Relaxed surfaces of YPd2Pb (Fm-3m)

Miller indices refer to the conventional cell with roughly a = 6.8 Å. A slab's termination, or an adsorbate's site, needn't be the most stable one. Unless it was free, the lattice is the bulk crystal's, which may come from another functional.

A (110) slab (3 Pb, 6 Pd and 3 Y atoms), relaxed in RPBE:
12
Lattice="4.932 0 0 0 6.9749 0 0 0 20.232" pbc="T T F"
Pb 0 3.487 7.532
Y 0 0 7.668
Pd 2.466 1.791 7.771
Pd 2.466 5.184 7.771
Pb 2.466 0 10.116
Pd 0 1.685 10.116
Y 2.466 3.487 10.116
Pd 0 5.29 10.116
Pd 2.466 1.791 12.461
Pd 2.466 5.184 12.461
Y 0 0 12.564
Pb 0 3.487 12.7

A (110) slab with H added as an adsorbate (1 H, 6 Pb, 12 Pd and 6 Y atoms), relaxed in RPBE with the first 16 atoms held:
25
Lattice="4.932 6.9749 0 -4.932 6.9749 0 0 0 20.232" pbc="T T F"
Pb 0 3.487 6.282
Pb 0 10.462 6.282
Y 0 0 6.418
Y 0 6.975 6.418
Pd -2.466 5.184 6.521
Pd 2.466 5.184 6.521
Pd -2.466 8.766 6.521
Pd 2.466 8.766 6.521
Pd 0 1.685 8.866
Y -2.466 3.487 8.866
Y 2.466 3.487 8.866
Pd 0 5.29 8.866
Pb -2.466 6.975 8.866
Pb 2.466 6.975 8.866
Pd 0 8.66 8.866
Pd 0 12.265 8.866
Pd -2.466 5.163 11.212
Pd -2.466 8.787 11.212
Pd 2.466 5.226 11.299
Y -4.917 6.975 11.318
Y -0.015 6.975 11.318
Pd 2.466 8.724 11.299
Pb 0 3.487 11.407
Pb 0 10.462 11.407
H 2.466 6.975 12.039

A (110) slab with H added as an adsorbate (1 H, 6 Pb, 12 Pd and 6 Y atoms), relaxed in RPBE with the first 16 atoms held:
25
Lattice="4.932 6.9749 0 -4.932 6.9749 0 0 0 20.232" pbc="T T F"
Pb 0 3.487 6.282
Pb 0 10.462 6.282
Y 0 0 6.418
Y 0 6.975 6.418
Pd -2.466 5.184 6.521
Pd 2.466 5.184 6.521
Pd -2.466 8.766 6.521
Pd 2.466 8.766 6.521
Pd 0 1.685 8.866
Y -2.466 3.487 8.866
Y 2.466 3.487 8.866
Pd 0 5.29 8.866
Pb -2.466 6.975 8.866
Pb 2.466 6.975 8.866
Pd 0 8.66 8.866
Pd 0 12.265 8.866
Pd -2.466 5.36 11.226
Pd 2.466 8.59 11.226
Y 0 0 11.313
Pd 2.466 5.07 11.299
Y 0 6.975 11.313
Pd -2.466 8.88 11.299
Pb -0.161 3.487 11.441
Pb 0.161 10.462 11.441
H 2.466 3.487 12.105

A (110) slab with CO added as an adsorbate (1 C, 1 O, 6 Pb, 12 Pd and 6 Y atoms), relaxed in RPBE with the first 16 atoms held:
26
Lattice="4.932 6.9749 0 -4.932 6.9749 0 0 0 20.232" pbc="T T F"
Pb 0 3.487 6.282
Pb 0 10.462 6.282
Y 0 0 6.418
Y 0 6.975 6.418
Pd -2.466 5.184 6.521
Pd 2.466 5.184 6.521
Pd -2.466 8.766 6.521
Pd 2.466 8.766 6.521
Pd 0 1.685 8.866
Y -2.466 3.487 8.866
Y 2.466 3.487 8.866
Pd 0 5.29 8.866
Pb -2.466 6.975 8.866
Pb 2.466 6.975 8.866
Pd 0 8.66 8.866
Pd 0 12.265 8.866
Pd 2.412 5.193 11.204
Pd 2.412 8.757 11.204
Y -4.898 6.975 11.349
Pb -0.056 3.484 11.393
Pd -2.542 4.988 11.359
Y -0.036 6.975 11.4
Pd -2.542 8.961 11.359
Pb -0.056 10.466 11.393
C -2.615 6.975 12.332
O -1.638 6.975 13.126

A (110) slab with CO added as an adsorbate (1 C, 1 O, 6 Pb, 12 Pd and 6 Y atoms), relaxed in RPBE with the first 16 atoms held:
26
Lattice="4.932 6.9749 0 -4.932 6.9749 0 0 0 20.232" pbc="T T F"
Pb 0 3.487 6.282
Pb 0 10.462 6.282
Y 0 0 6.418
Y 0 6.975 6.418
Pd -2.466 5.184 6.521
Pd 2.466 5.184 6.521
Pd -2.466 8.766 6.521
Pd 2.466 8.766 6.521
Pd 0 1.685 8.866
Y -2.466 3.487 8.866
Y 2.466 3.487 8.866
Pd 0 5.29 8.866
Pb -2.466 6.975 8.866
Pb 2.466 6.975 8.866
Pd 0 8.66 8.866
Pd 0 12.265 8.866
Pd -2.467 5.228 11.203
Pd -2.467 8.734 11.202
Pd 2.465 8.821 11.159
Y 0.002 6.957 11.3
Y -0.003 13.932 11.3
Pb 0 3.46 11.389
Pb -0.002 10.435 11.389
Pd 2.464 5.16 11.705
C 2.467 5.889 13.475
O 2.469 6.138 14.612
